Relaxed point defects in MgAlLiS3 (Cc)

Each is one defect in a periodic cell, named by the atoms that it adds and removes. Nearby atoms may have rearranged, and its site needn't be the most stable one. Unless it was free, the lattice is the bulk crystal's, which may come from another functional.

One Mg vacancy (Al12Li12Mg11S36, net moment 2 μB), relaxed in r2SCAN:
71
Lattice="11.7828 0 0.0139 -17.6742 10.2096 -0.0208 -0.0292 0 12.4889" pbc="T T T"
Li 3.776 1.09 0.031
Al 7.806 1.08 0.014
Al -3.893 7.945 0.02
Al 2.012 4.501 0.076
S -5.789 8.977 0.561
S 6.001 2.214 0.691
S -7.958 5.611 0.704
S 0.139 5.617 0.674
S -13.857 8.984 0.705
S -2.272 2.297 0.779
S -3.924 5.797 0.849
S -9.834 9.196 0.846
S 1.897 2.407 0.854
Mg -5.893 9.129 2.999
Al 1.993 2.3 3.103
Li -7.881 5.74 3.112
Mg -0.012 5.667 3.114
Li -13.777 9.133 3.113
Li -1.941 2.281 3.212
Mg 5.855 2.266 3.15
Al -3.901 5.686 3.154
Al -9.777 9.083 3.158
S 0.139 1.217 3.818
S 3.798 1.236 3.839
S -5.778 4.621 3.78
S -2.08 4.621 3.82
S -11.659 8.024 3.777
S -7.93 8.067 3.796
S 7.835 1.011 4.001
S 1.946 4.42 3.993
S -3.967 7.822 3.966
Li 3.882 1.088 6.246
Mg -5.92 4.542 6.226
Li -1.986 4.472 6.249
Mg -11.819 7.938 6.22
Li -7.868 7.89 6.218
Mg -0.006 1.107 6.254
Al 7.881 1.119 6.305
Al 1.984 4.526 6.289
Al -3.914 7.935 6.272
S 6.001 2.187 6.92
S -7.977 5.578 6.937
S 0.105 5.59 6.916
S -13.872 8.986 6.919
S -2.07 2.15 6.981
S -5.782 8.979 6.952
S 1.927 2.397 7.145
S -3.945 5.79 7.081
S -9.847 9.19 7.081
Li -7.899 5.693 9.342
Li -13.79 9.127 9.326
Li -2.014 2.313 9.416
Mg 5.837 2.266 9.364
Al -3.901 5.671 9.383
Mg -0.013 5.657 9.365
Mg -5.923 9.047 9.423
Al -9.81 9.053 9.379
Al 1.974 2.269 9.459
S 0.082 1.197 10.05
S -5.781 4.614 10.023
S -11.698 8.018 10.012
S -8.004 7.994 10.04
S 3.8 1.213 10.102
S -2.081 4.62 10.052
S 7.809 0.989 10.225
S 1.943 4.409 10.247
S -3.927 7.797 10.205
Li -1.949 4.565 12.428
Li -7.912 7.908 12.429
Mg -5.941 4.578 12.47
Mg -11.841 7.948 12.461
